Relaxed structures from a DFT study of an O vacancy near the interface of amorphous Al2O3 on amorphous SiO2

They can include metastable forms and reference structures, such as a clean host or a free molecule. Learned potentials proposed many of the starting structures, and made any amorphous part.

A reaction's end (Al52H2O147Si35, charge +2), relaxed in r2SCAN:
236
Lattice="11 0 0 0 11 0 0 0 24.3453" pbc="T T T"
Al 2.407 8.35 0.027
Al 5.375 0.989 0.136
Al 2.541 2.908 0.138
O 2.891 6.329 0.185
Si 7.143 7.408 0.247
O 1.095 1.947 0.375
Si 8.94 5.151 0.402
O 4.211 8.67 0.371
O 4.106 2.156 0.534
Al 6.042 4.805 0.572
O 2.389 10.255 0.582
Al 0.903 0.202 0.709
Al 10.566 2.812 0.821
O 7.696 4.341 1.147
O 9.493 1.54 1.161
O 6.09 6.532 1.184
Al 9.87 7.757 1.204
O 8.103 8.286 1.273
Al 3.843 10.006 1.576
O 9.586 6.03 1.651
O 1.85 7.951 1.681
O 5.155 0.173 1.751
O 2.679 3.736 1.771
Al 2.409 6.278 1.92
O 5.485 4.107 2.085
Al 4.21 2.957 2.184
O 10.972 3.552 2.388
Al 8.535 1.25 2.52
O 0.654 10.852 2.468
O 10.497 8.547 2.586
Al 7.428 9.091 2.826
Al 1.273 9.177 2.829
O 7.515 10.831 2.763
Al 5.463 6.751 2.905
Al 7.172 4.089 2.979
Al 10.36 5.144 2.995
O 1.242 5.54 3.042
O 5.842 8.431 3.022
O 7.131 2.256 3.116
Al 5.965 0.849 3.247
Al 1.562 3.677 3.201
O 3.719 6.42 3.164
O 3.096 9.843 3.163
O 4.47 1.985 3.639
O 8.804 4.331 3.702
Al 0.367 0.876 3.855
O 9.633 1.309 3.934
O 1.705 1.988 3.898
O 6.411 5.603 3.949
O 8.396 8.545 4.188
O 10.12 6.292 4.311
Al 10.204 8.018 4.301
O 2.821 4.05 4.446
O 0.984 8.542 4.475
Al 3.016 5.757 4.731
Al 3.912 10.242 4.654
O 5.614 10.807 4.701
Al 3.212 2.327 4.981
Al 9.41 2.385 5.321
Al 9.137 5.169 5.325
O 10.876 3.329 5.367
O 0.35 10.892 5.398
O 3.088 0.518 5.598
O 3.557 8.78 5.616
Al 6.214 5.933 5.75
O 4.384 5.756 5.825
Al 7.895 8.185 5.854
Al 1.858 8.327 5.933
O 8.369 3.623 6.063
O 8.04 6.382 6.051
O 1.954 6.586 6.101
O 6.123 7.715 6.212
O 9.888 8.398 6.168
Al 6.431 0.021 6.286
Al 9.851 10.418 6.327
O 7.986 10.002 6.521
Al 1.676 0.157 6.551
O 9.55 1.205 6.64
O 6.561 1.628 6.736
O 3.539 2.952 6.705
O 10.304 5.447 6.719
Al 4.69 8.454 6.905
Al 10.977 3.884 6.995
O 6.079 4.597 7.018
Al 7.099 3.174 7.158
Al 4.308 4.569 7.25
O 1.656 9.512 7.33
O 5.53 9.956 7.296
Al 9.744 6.855 7.581
O 1.275 1.43 7.685
O 1.53 4.211 7.678
Al 1.787 5.933 7.779
Al 2.51 2.796 8.249
O 10.059 10.464 8.16
Al 10.506 1.287 8.278
O 3.482 5.885 8.328
O 10.108 3.073 8.352
O 8.6 8.085 8.379
Al 8.461 9.817 8.376
O 0.383 6.931 8.478
O 3.914 8.715 8.543
O 8.71 5.711 8.775
O 7.349 3.324 8.962
O 4.223 3.652 8.999
Al 2.347 9.37 9.005
Al 5.539 9.582 9.046
Al 8.976 4.04 9.315
Al 7.64 6.988 9.364
O 7.197 10.349 9.377
O 6.129 7.905 9.645
O 4.945 0.119 9.737
Al 5.818 3.668 9.832
O 1.895 2.692 9.935
O 2.344 10.81 10.003
O 10.79 0.965 10.129
Al 3.674 5.294 10.109
O 1.709 5.399 10.17
Al 0.68 6.802 10.212
O 1.798 8.196 10.322
O 5.604 5.31 10.395
Al 6.556 0.659 10.527
Al 1.535 1.215 10.821
O 8.227 1.177 10.84
O 9.773 4.203 10.865
H 9.466 9.946 10.883
Si 9.588 0.405 11.129
O 5.88 2.415 11.098
O 3.925 6.832 11.129
O 7.791 6.77 11.099
Al 5.769 6.968 11.227
Al 3.947 10.812 11.153
Al 1.483 3.914 11.285
O 10.325 7.487 11.307
Si 2.866 7.953 11.63
H 10.625 8.369 11.588
O 3.282 4.133 11.678
O 3.648 9.28 11.881
O 5.736 10.923 11.959
O 3.013 0.968 12.09
O 0.865 2.333 12.176
O 7.558 3.997 12.195
Si 8.902 7.066 12.227
Si 9.146 4.262 12.36
O 10.115 0.571 12.65
Si 6.395 2.983 12.597
O 0.836 4.953 12.574
O 1.876 7.369 12.743
O 6.012 7.746 12.785
O 9.254 5.742 13.019
O 8.536 8.308 13.146
Si 10.715 1.95 13.303
O 5.272 3.891 13.322
Si 3.662 4.038 13.281
O 9.666 3.151 13.364
Si 6.034 0.275 13.519
O 6.83 1.704 13.486
Si 1.564 5.968 13.576
Si 3.174 1.121 13.731
Si 7.014 8.439 13.84
O 3.05 2.712 13.999
O 3.017 5.333 14.014
O 6.831 10.037 14.129
O 4.604 0.545 14.203
O 2.072 0.212 14.456
O 0.061 1.678 14.836
O 0.588 6.404 14.751
O 7.034 7.725 15.268
Si 1 0.615 15.619
Si 10.937 6.514 16.224
O 0.204 10.346 16.156
O 9.762 5.418 16.442
O 10.293 7.984 16.444
O 1.773 1.332 16.805
Si 6.852 7.838 16.882
O 5.373 7.292 17.22
O 1.133 6.281 17.262
Si 10.653 9.319 17.288
O 7.078 9.414 17.312
O 8.133 1.176 17.626
O 1.718 3.754 17.643
O 7.775 6.714 17.575
Si 8.816 5.499 17.774
O 3.193 8.338 17.921
O 8.169 4 17.972
Si 1.853 2.234 18.128
O 9.423 9.966 18.082
Si 7.943 10.582 18.108
Si 1.859 5.241 18.248
O 3.411 5.7 18.27
Si 4.204 7.122 18.291
O 0.697 8.952 18.443
Si 7.986 2.508 18.617
O 3.288 1.989 18.835
O 9.746 6.05 18.985
Si 2.189 8.991 19
O 0.726 1.756 19.212
O 6.501 2.275 19.258
O 2.581 10.515 19.256
O 7.261 10.754 19.579
O 1.112 5.218 19.693
O 4.726 7.276 19.835
Si 3.31 0.781 19.92
O 9.034 2.415 19.875
O 4.807 0.387 20.242
Si 6.309 0.939 20.179
Si 10.673 5.72 20.275
O 2.339 8.106 20.351
Si 0.783 1.396 20.811
O 9.732 4.691 21.082
Si 3.674 7.513 21.052
O 2.371 1.234 21.187
Si 9.565 3.125 21.247
O 10.972 0.079 21.254
O 0.001 6.826 21.37
O 0.047 2.576 21.628
O 6.602 1.325 21.695
O 3.392 6.179 21.907
O 4.307 8.608 22.062
O 9.91 8.956 22.127
O 8.536 2.854 22.465
Si 10.109 10.501 22.513
Si 0.015 7.859 22.592
O 8.687 0.233 22.714
Si 7.717 1.509 22.832
O 1.522 8.342 22.918
O 2.515 4.054 23.24
Si 3.453 5.35 23.284
Si 5.062 9.132 23.352
O 5.106 10.705 23.396
O 6.49 8.371 23.518
O 4.981 4.898 23.61
O 8.015 6.218 23.886
O 10.841 10.511 23.94
O 10.49 7.329 24.035
O 6.912 1.705 24.224
O 10.055 4.18 24.21

A reaction's end (Al52H2O147Si35, charge +2), relaxed in r2SCAN:
236
Lattice="11 0 0 0 11 0 0 0 24.3453" pbc="T T T"
Al 2.415 8.351 0.017
Al 5.38 0.987 0.126
Al 2.543 2.908 0.122
O 2.9 6.328 0.173
Si 7.15 7.404 0.244
O 1.099 1.946 0.372
Si 8.947 5.148 0.402
O 4.22 8.668 0.355
O 4.106 2.151 0.522
Al 6.051 4.8 0.567
O 2.401 10.256 0.574
Al 0.915 0.199 0.706
Al 10.569 2.807 0.821
O 7.704 4.336 1.147
O 9.492 1.537 1.159
O 6.096 6.527 1.18
Al 9.879 7.753 1.199
O 8.111 8.283 1.269
Al 3.853 9.999 1.569
O 5.16 0.171 1.743
O 9.588 6.028 1.652
O 1.86 7.952 1.673
O 2.683 3.738 1.756
Al 2.414 6.277 1.91
O 5.489 4.097 2.075
Al 4.21 2.952 2.172
O 10.969 3.547 2.39
Al 8.536 1.246 2.519
O 0.661 10.846 2.465
O 10.506 8.539 2.584
Al 7.431 9.085 2.821
Al 1.28 9.17 2.829
O 7.516 10.826 2.767
Al 5.463 6.748 2.9
Al 7.172 4.084 2.978
Al 10.361 5.142 2.995
O 1.239 5.541 3.023
O 5.842 8.43 3.008
O 7.133 2.251 3.118
Al 5.963 0.847 3.241
Al 1.566 3.68 3.184
O 3.719 6.419 3.162
O 3.101 9.84 3.156
O 4.466 1.983 3.63
O 8.805 4.325 3.706
Al 0.37 0.874 3.849
O 9.637 1.306 3.93
O 1.704 1.99 3.887
O 6.404 5.593 3.941
O 8.397 8.528 4.181
O 10.126 6.284 4.319
Al 10.209 8.011 4.297
O 2.82 4.054 4.43
O 0.991 8.535 4.476
Al 3.903 10.245 4.649
Al 3.015 5.758 4.736
O 5.606 10.809 4.701
Al 3.204 2.333 4.971
Al 9.414 2.378 5.318
Al 9.131 5.163 5.328
O 10.882 3.31 5.391
O 0.354 10.891 5.396
O 3.086 0.524 5.594
O 3.551 8.791 5.621
Al 6.208 5.922 5.745
O 4.383 5.746 5.828
Al 7.891 8.167 5.846
Al 1.853 8.321 5.945
O 8.023 6.367 6.036
O 8.367 3.606 6.066
O 1.963 6.58 6.113
O 6.115 7.713 6.183
O 9.892 8.412 6.158
Al 6.424 0.02 6.279
Al 9.859 10.394 6.323
Al 1.677 0.162 6.549
O 7.982 10.005 6.496
O 9.55 1.185 6.63
O 3.51 2.954 6.694
O 10.285 5.439 6.727
O 6.56 1.615 6.772
Al 4.695 8.455 6.896
Al 10.965 3.884 7.013
O 6.071 4.583 7.021
Al 7.099 3.169 7.169
Al 4.298 4.557 7.251
O 1.647 9.526 7.331
O 5.564 9.939 7.311
Al 9.763 6.852 7.606
O 1.26 1.417 7.703
O 1.512 4.213 7.702
Al 1.786 5.939 7.813
Al 10.486 1.276 8.246
O 10.015 10.467 8.192
Al 2.502 2.802 8.261
O 3.486 5.86 8.342
O 8.56 8.077 8.331
Al 8.405 9.811 8.326
O 10.091 3.05 8.373
O 0.403 6.971 8.44
O 3.909 8.717 8.524
O 8.729 5.706 8.793
O 7.341 3.322 8.977
O 4.197 3.6 8.988
Al 2.346 9.376 9.004
Al 5.535 9.543 9.056
Al 8.968 4.04 9.342
Al 7.653 6.985 9.38
O 7.208 10.327 9.422
O 6.121 7.885 9.63
O 4.928 0.081 9.741
Al 5.786 3.653 9.824
O 1.84 2.701 9.946
O 2.344 10.826 10.009
Al 3.646 5.317 10.133
O 10.781 0.917 10.188
O 1.662 5.45 10.176
Al 0.609 6.89 10.217
O 1.826 8.21 10.296
O 5.553 5.277 10.406
Al 6.498 0.643 10.525
O 8.184 1.155 10.849
Al 1.587 1.229 10.863
O 9.749 4.078 10.911
H 9.68 9.871 10.961
O 5.88 2.401 11.095
O 7.707 6.717 11.108
O 3.928 6.846 11.135
O 10.208 7.399 11.085
Al 5.784 6.942 11.242
Al 3.934 10.785 11.169
Si 9.606 0.713 11.255
Al 1.433 3.958 11.266
Si 2.844 7.952 11.624
H 9.303 9.808 11.638
O 3.24 4.136 11.669
O 3.61 9.282 11.924
O 5.715 10.915 11.968
O 3.027 0.978 12.098
Si 8.98 7.097 12.083
O 0.846 2.324 12.208
O 7.56 3.978 12.245
Si 9.14 4.308 12.408
Si 6.378 2.98 12.604
O 0.81 4.913 12.614
O 1.849 7.345 12.715
O 10.028 0.695 12.777
O 5.983 7.755 12.792
O 9.234 5.802 12.995
O 8.527 8.358 12.996
O 5.241 3.88 13.305
Si 3.631 4.043 13.271
Si 10.748 2.063 13.416
Si 6.026 0.261 13.529
O 6.816 1.693 13.484
O 9.69 3.246 13.468
Si 1.542 5.97 13.569
Si 3.175 1.125 13.746
Si 7.05 8.431 13.79
O 3.034 2.713 14.003
O 3 5.336 14.01
O 6.85 10.031 14.111
O 4.598 0.536 14.219
O 2.055 0.224 14.455
O 0.586 6.416 14.755
O 0.108 1.745 14.927
O 7.122 7.732 15.232
Si 1.033 0.626 15.662
Si 10.942 6.522 16.224
O 0.204 10.373 16.179
O 9.771 5.422 16.443
O 10.305 7.995 16.454
O 1.849 1.309 16.838
Si 6.886 7.842 16.842
O 5.394 7.314 17.171
O 1.141 6.282 17.258
Si 10.667 9.325 17.302
O 7.108 9.417 17.286
O 8.155 1.174 17.625
O 1.752 3.751 17.645
O 7.782 6.712 17.567
Si 8.824 5.5 17.772
O 3.221 8.357 17.906
O 8.181 3.998 17.973
O 9.44 9.963 18.108
Si 7.959 10.579 18.104
Si 1.893 2.238 18.15
Si 1.881 5.247 18.236
O 3.432 5.716 18.24
Si 4.234 7.136 18.257
O 0.724 8.957 18.444
Si 8.001 2.506 18.617
O 3.318 2.003 18.879
O 9.755 6.05 18.985
Si 2.218 8.995 18.995
O 0.753 1.758 19.22
O 6.514 2.267 19.251
O 2.602 10.519 19.266
O 7.266 10.746 19.57
O 1.132 5.223 19.682
O 4.758 7.275 19.805
Si 3.328 0.778 19.945
O 9.047 2.413 19.877
Si 6.324 0.934 20.177
O 4.824 0.378 20.262
Si 10.692 5.721 20.267
O 2.37 8.097 20.336
Si 0.797 1.388 20.819
Si 3.71 7.506 21.029
O 9.758 4.687 21.079
O 2.381 1.221 21.21
Si 9.581 3.123 21.248
O 10.979 0.072 21.253
O 0.016 6.829 21.361
O 0.059 2.568 21.635
O 6.624 1.329 21.689
O 3.425 6.177 21.892
O 4.337 8.604 22.04
O 9.914 8.952 22.13
O 8.552 2.856 22.467
Si 10.116 10.497 22.514
Si 0.025 7.856 22.588
O 8.697 0.233 22.719
Si 7.73 1.511 22.833
O 1.532 8.345 22.908
O 2.525 4.056 23.226
Si 3.467 5.35 23.273
Si 5.076 9.13 23.338
O 5.12 10.703 23.384
O 6.502 8.368 23.515
O 4.992 4.892 23.604
O 8.024 6.213 23.884
O 10.85 10.507 23.94
O 10.505 7.322 24.032
O 6.916 1.708 24.22
O 10.064 4.179 24.212

A reaction's end (Al52H2O147Si35, charge +2), relaxed in r2SCAN:
236
Lattice="11 0 0 0 11 0 0 0 24.3453" pbc="T T T"
Al 2.424 8.352 0.018
Al 5.389 0.984 0.136
Al 2.555 2.912 0.131
O 2.907 6.329 0.182
Si 7.152 7.393 0.233
O 1.112 1.95 0.38
Si 8.956 5.145 0.405
O 4.23 8.659 0.356
O 4.114 2.147 0.529
Al 6.061 4.791 0.569
O 2.422 10.255 0.577
Al 0.938 0.201 0.702
Al 10.579 2.805 0.829
O 9.498 1.541 1.167
O 7.715 4.331 1.151
O 6.106 6.519 1.182
Al 9.875 7.76 1.198
O 8.106 8.285 1.252
Al 3.874 9.984 1.578
O 9.592 6.033 1.655
O 1.869 7.957 1.675
O 5.168 0.173 1.757
O 2.702 3.741 1.765
Al 2.422 6.284 1.916
O 5.503 4.092 2.082
Al 4.224 2.945 2.178
O 10.982 3.543 2.401
Al 8.542 1.237 2.523
O 0.675 10.854 2.459
O 10.509 8.55 2.579
Al 7.413 9.077 2.801
Al 1.289 9.178 2.827
O 7.519 10.819 2.778
Al 5.466 6.749 2.899
Al 7.184 4.08 2.978
Al 10.372 5.147 2.994
O 1.244 5.543 3.02
O 5.812 8.443 2.977
O 7.145 2.246 3.13
Al 1.582 3.687 3.187
O 3.724 6.419 3.174
O 3.107 9.845 3.161
Al 5.974 0.843 3.257
O 4.485 1.986 3.646
O 8.816 4.33 3.699
Al 0.388 0.892 3.838
O 9.641 1.284 3.936
O 1.732 1.995 3.88
O 6.416 5.599 3.947
O 8.365 8.467 4.138
O 10.143 6.279 4.333
Al 10.213 8.012 4.284
O 2.821 4.062 4.451
O 1.011 8.522 4.465
Al 3.908 10.249 4.651
O 5.616 10.8 4.725
Al 3.022 5.765 4.752
Al 3.219 2.34 4.98
Al 9.411 2.35 5.329
Al 9.141 5.14 5.322
O 10.884 3.271 5.393
O 0.391 10.91 5.376
O 3.11 0.531 5.606
O 3.565 8.799 5.633
Al 6.223 5.915 5.748
O 4.395 5.757 5.841
Al 7.924 8.151 5.821
Al 1.857 8.322 5.945
O 8.344 3.578 6.045
O 8.054 6.351 6.066
O 1.966 6.583 6.135
O 9.883 8.497 6.08
O 6.138 7.708 6.171
Al 6.431 -0.001 6.303
Al 9.889 10.403 6.276
Al 1.691 0.169 6.547
O 7.982 9.989 6.516
O 9.552 1.165 6.642
O 3.534 2.957 6.707
O 10.283 5.373 6.732
O 6.556 1.585 6.822
Al 4.717 8.443 6.89
Al 10.982 3.825 7.02
O 6.081 4.583 7.035
Al 7.094 3.151 7.177
Al 4.303 4.567 7.262
O 1.651 9.527 7.325
O 5.626 9.902 7.375
O 1.27 1.425 7.693
O 1.523 4.201 7.698
Al 9.701 6.68 7.694
Al 1.774 5.927 7.836
O 10.068 10.417 8.144
Al 10.505 1.241 8.286
Al 2.511 2.798 8.267
O 3.488 5.869 8.345
O 8.547 7.964 8.33
Al 8.515 9.688 8.263
O 10.086 3.019 8.373
O 0.351 6.913 8.463
O 3.893 8.721 8.518
O 8.665 5.605 8.82
O 7.314 3.274 8.993
O 4.205 3.619 9.005
Al 2.325 9.382 9.002
Al 5.47 9.485 9.09
Al 8.96 3.943 9.384
Al 7.59 6.889 9.396
O 7.316 10.087 9.52
O 5.057 0.101 9.744
O 6.091 7.863 9.655
Al 5.787 3.68 9.836
O 1.863 2.705 9.946
O 2.402 10.859 9.965
O 10.791 0.918 10.141
Al 3.637 5.313 10.136
O 1.677 5.444 10.165
Al 0.6 6.871 10.241
O 1.82 8.203 10.283
H 7.624 9.626 10.32
O 5.588 5.309 10.394
Al 6.485 0.816 10.635
O 8.199 1.149 10.719
Al 1.527 1.229 10.837
O 9.758 4.104 10.922
H 9.435 9.941 10.955
Si 9.564 0.403 11.135
O 7.704 6.762 11.132
O 10.213 7.38 11.11
Al 3.941 10.831 11.134
O 5.846 2.472 11.157
O 3.925 6.824 11.152
Al 1.433 3.947 11.279
Al 5.774 6.944 11.291
Si 2.855 7.96 11.604
O 3.25 4.145 11.682
O 3.68 9.277 11.801
O 5.73 10.958 11.994
O 3.011 0.97 12.093
Si 8.988 7.119 12.117
O 0.838 2.332 12.19
O 7.557 4.015 12.255
Si 9.15 4.317 12.419
O 0.816 4.964 12.586
O 9.985 0.668 12.662
Si 6.374 3.046 12.671
O 1.878 7.394 12.733
O 5.965 7.79 12.815
O 9.232 5.809 13.013
O 8.513 8.346 13.049
Si 10.677 1.994 13.327
Si 3.617 4.065 13.291
O 5.235 3.947 13.357
O 6.803 1.734 13.516
O 9.681 3.234 13.455
Si 6.025 0.29 13.568
Si 1.534 6.007 13.566
Si 3.158 1.13 13.74
Si 7.047 8.447 13.819
O 3.033 2.721 13.998
O 2.977 5.354 14.025
O 6.839 10.052 14.139
O 4.586 0.557 14.229
O 2.058 0.214 14.453
O 0.565 6.449 14.744
O 0.04 1.663 14.844
O 7.093 7.742 15.256
Si 0.99 0.612 15.624
Si 10.923 6.529 16.219
O 0.21 10.342 16.176
O 9.756 5.426 16.44
O 10.272 7.992 16.471
O 1.772 1.341 16.799
Si 6.869 7.85 16.863
O 1.129 6.288 17.245
O 5.377 7.32 17.186
Si 10.652 9.322 17.308
O 7.093 9.424 17.308
O 8.134 1.184 17.63
O 1.729 3.763 17.639
O 7.765 6.716 17.581
Si 8.812 5.507 17.772
O 3.2 8.357 17.914
O 8.168 4.006 17.974
Si 1.857 2.243 18.122
O 9.431 9.982 18.109
Si 7.947 10.591 18.114
Si 1.864 5.256 18.231
O 3.416 5.719 18.243
Si 4.215 7.139 18.266
O 0.699 8.948 18.459
Si 7.987 2.517 18.621
O 3.292 1.989 18.828
O 9.746 6.055 18.984
Si 2.195 8.994 19.003
O 0.73 1.77 19.209
O 6.503 2.283 19.263
O 2.581 10.519 19.269
O 7.257 10.76 19.582
O 1.122 5.237 19.68
O 4.743 7.279 19.812
Si 3.311 0.789 19.921
O 9.035 2.426 19.88
Si 6.311 0.947 20.183
O 4.808 0.4 20.253
Si 10.682 5.732 20.267
O 2.355 8.1 20.346
Si 0.786 1.403 20.807
Si 3.697 7.513 21.036
O 9.751 4.7 21.084
O 10.981 0.081 21.246
O 2.373 1.249 21.186
Si 9.57 3.136 21.249
O 0.006 6.842 21.359
O 0.046 2.575 21.633
O 6.612 1.331 21.7
O 3.425 6.183 21.904
O 4.322 8.618 22.042
O 9.914 8.966 22.138
O 8.538 2.874 22.468
Si 10.123 10.512 22.512
Si 0.021 7.865 22.589
O 8.706 0.253 22.721
Si 7.727 1.522 22.835
O 1.53 8.345 22.916
O 2.53 4.058 23.233
Si 3.472 5.352 23.28
Si 5.08 9.123 23.337
O 5.142 10.695 23.399
O 6.499 8.344 23.495
O 4.996 4.89 23.61
O 8.028 6.201 23.881
O 10.866 10.525 23.934
O 10.499 7.326 24.031
O 6.92 1.715 24.228
O 10.077 4.178 24.22

A reaction's end (Al52H2O147Si35, charge +2), relaxed in r2SCAN:
236
Lattice="11 0 0 0 11 0 0 0 24.3453" pbc="T T T"
Al 2.414 8.352 0.015
Al 5.38 0.988 0.124
Al 2.543 2.909 0.121
O 2.9 6.329 0.171
Si 7.15 7.404 0.243
O 1.099 1.947 0.37
Si 8.946 5.147 0.4
O 4.219 8.669 0.354
O 4.105 2.151 0.52
Al 6.05 4.8 0.566
O 2.401 10.257 0.572
Al 0.915 0.2 0.705
Al 10.568 2.807 0.82
O 7.703 4.336 1.146
O 9.492 1.537 1.158
O 6.096 6.528 1.178
Al 9.878 7.753 1.197
O 8.111 8.283 1.267
O 9.588 6.029 1.649
Al 3.853 10 1.567
O 5.16 0.172 1.741
O 1.859 7.953 1.671
O 2.682 3.738 1.754
Al 2.413 6.278 1.908
O 5.489 4.098 2.073
Al 4.21 2.953 2.17
O 10.969 3.547 2.389
Al 8.536 1.246 2.518
O 0.661 10.847 2.463
O 10.506 8.539 2.582
Al 7.431 9.085 2.82
Al 1.28 9.17 2.827
O 7.516 10.826 2.765
Al 5.462 6.749 2.899
Al 7.172 4.085 2.976
Al 10.36 5.142 2.992
O 1.238 5.541 3.019
O 5.842 8.43 3.007
O 7.132 2.251 3.116
Al 5.963 0.847 3.24
Al 1.566 3.681 3.182
O 3.718 6.42 3.161
O 3.101 9.84 3.154
O 4.466 1.983 3.629
O 8.805 4.326 3.704
Al 0.37 0.874 3.848
O 9.637 1.306 3.929
O 1.703 1.991 3.885
O 6.404 5.593 3.94
O 8.397 8.528 4.18
O 10.127 6.284 4.317
Al 10.209 8.012 4.296
O 2.819 4.055 4.429
O 0.991 8.535 4.474
Al 3.903 10.245 4.647
Al 3.016 5.759 4.734
O 5.606 10.81 4.699
Al 3.204 2.333 4.969
Al 9.414 2.378 5.317
Al 9.132 5.163 5.326
O 10.881 3.311 5.389
O 0.355 10.891 5.394
O 3.086 0.525 5.592
O 3.552 8.791 5.619
Al 6.208 5.923 5.744
O 4.383 5.747 5.827
Al 7.892 8.167 5.846
Al 1.853 8.322 5.944
O 8.024 6.367 6.034
O 8.367 3.606 6.063
O 1.964 6.581 6.112
O 6.116 7.713 6.182
O 9.893 8.413 6.157
Al 6.425 0.021 6.278
Al 9.86 10.394 6.322
Al 1.678 0.162 6.547
O 7.983 10.005 6.495
O 9.55 1.185 6.629
O 3.511 2.954 6.692
O 10.286 5.44 6.725
O 6.561 1.615 6.772
Al 4.696 8.456 6.894
Al 10.966 3.884 7.011
O 6.072 4.584 7.019
Al 7.1 3.169 7.167
Al 4.299 4.557 7.249
O 1.648 9.526 7.33
O 5.565 9.94 7.309
Al 9.765 6.853 7.604
O 1.261 1.417 7.701
O 1.513 4.214 7.7
Al 1.787 5.939 7.811
Al 10.488 1.277 8.245
O 10.016 10.467 8.191
Al 2.502 2.802 8.259
O 3.487 5.86 8.34
O 8.56 8.077 8.329
Al 8.406 9.811 8.325
O 10.092 3.051 8.371
O 0.404 6.972 8.438
O 3.91 8.717 8.523
O 8.731 5.707 8.792
O 7.342 3.323 8.975
O 4.198 3.6 8.986
Al 2.347 9.377 9.002
Al 5.535 9.543 9.054
Al 8.969 4.041 9.341
Al 7.654 6.985 9.378
O 7.209 10.326 9.421
O 6.121 7.885 9.627
O 4.929 0.081 9.739
Al 5.787 3.654 9.822
O 1.841 2.702 9.944
O 2.345 10.827 10.008
Al 3.646 5.317 10.131
O 10.782 0.919 10.185
O 1.663 5.451 10.174
Al 0.61 6.89 10.215
O 1.827 8.211 10.294
O 5.554 5.277 10.405
Al 6.499 0.642 10.524
O 8.185 1.154 10.847
Al 1.589 1.23 10.862
O 9.751 4.078 10.909
H 9.685 9.87 10.961
O 5.881 2.401 11.093
O 7.708 6.718 11.106
O 3.929 6.846 11.133
O 10.21 7.399 11.083
Al 5.785 6.942 11.24
Al 3.935 10.786 11.167
Si 9.608 0.713 11.253
Al 1.434 3.959 11.264
Si 2.845 7.953 11.622
H 9.312 9.805 11.641
O 3.241 4.137 11.668
O 3.61 9.283 11.922
O 5.715 10.916 11.967
O 3.028 0.979 12.097
Si 8.981 7.097 12.081
O 0.847 2.324 12.207
O 7.562 3.978 12.243
Si 9.141 4.308 12.407
Si 6.379 2.98 12.602
O 0.812 4.914 12.612
O 1.85 7.345 12.713
O 10.029 0.696 12.775
O 5.985 7.756 12.789
O 9.235 5.803 12.993
O 8.528 8.358 12.995
O 5.242 3.881 13.303
Si 3.632 4.043 13.27
Si 10.749 2.063 13.414
Si 6.027 0.261 13.528
O 6.817 1.694 13.482
O 9.691 3.247 13.467
Si 1.543 5.97 13.567
Si 3.176 1.125 13.744
Si 7.051 8.431 13.788
O 3.035 2.714 14.002
O 3.001 5.337 14.009
O 6.852 10.032 14.109
O 4.599 0.537 14.218
O 2.057 0.225 14.454
O 0.587 6.417 14.752
O 0.108 1.745 14.925
O 7.122 7.731 15.229
Si 1.033 0.626 15.661
Si 10.942 6.522 16.221
O 0.205 10.371 16.176
O 9.772 5.422 16.44
O 10.304 7.995 16.451
O 1.846 1.31 16.838
Si 6.887 7.842 16.839
O 5.394 7.315 17.169
O 1.142 6.283 17.255
Si 10.668 9.324 17.299
O 7.111 9.417 17.283
O 8.156 1.174 17.622
O 1.754 3.752 17.643
O 7.782 6.711 17.564
Si 8.825 5.5 17.769
O 3.224 8.361 17.906
O 8.181 3.998 17.97
Si 1.892 2.24 18.149
O 9.442 9.964 18.106
Si 7.96 10.579 18.102
Si 1.882 5.249 18.234
O 3.432 5.719 18.237
Si 4.235 7.138 18.256
O 0.725 8.954 18.44
Si 8.001 2.505 18.614
O 3.318 2.003 18.876
O 9.756 6.05 18.981
Si 2.217 8.996 18.994
O 0.753 1.763 19.221
O 6.514 2.266 19.248
O 2.596 10.521 19.268
O 7.266 10.745 19.567
O 1.134 5.226 19.68
O 4.759 7.276 19.804
Si 3.328 0.779 19.944
O 9.047 2.414 19.874
Si 6.324 0.933 20.173
O 4.824 0.376 20.257
Si 10.692 5.722 20.264
O 2.37 8.097 20.334
Si 0.797 1.389 20.819
Si 3.71 7.506 21.028
O 9.761 4.688 21.076
O 2.382 1.226 21.209
Si 9.579 3.124 21.246
O 10.984 0.07 21.25
O 0.014 6.832 21.357
O 0.055 2.565 21.637
O 6.622 1.327 21.686
O 3.424 6.177 21.89
O 4.336 8.604 22.039
O 9.912 8.954 22.129
O 8.545 2.863 22.461
Si 10.118 10.499 22.511
Si 0.023 7.858 22.585
O 8.702 0.241 22.713
Si 7.729 1.514 22.829
O 1.53 8.346 22.906
O 2.524 4.057 23.224
Si 3.466 5.351 23.271
Si 5.076 9.13 23.337
O 5.119 10.703 23.383
O 6.502 8.369 23.514
O 4.991 4.892 23.602
O 8.022 6.213 23.882
O 10.85 10.508 23.939
O 10.504 7.323 24.029
O 6.915 1.709 24.216
O 10.063 4.178 24.209
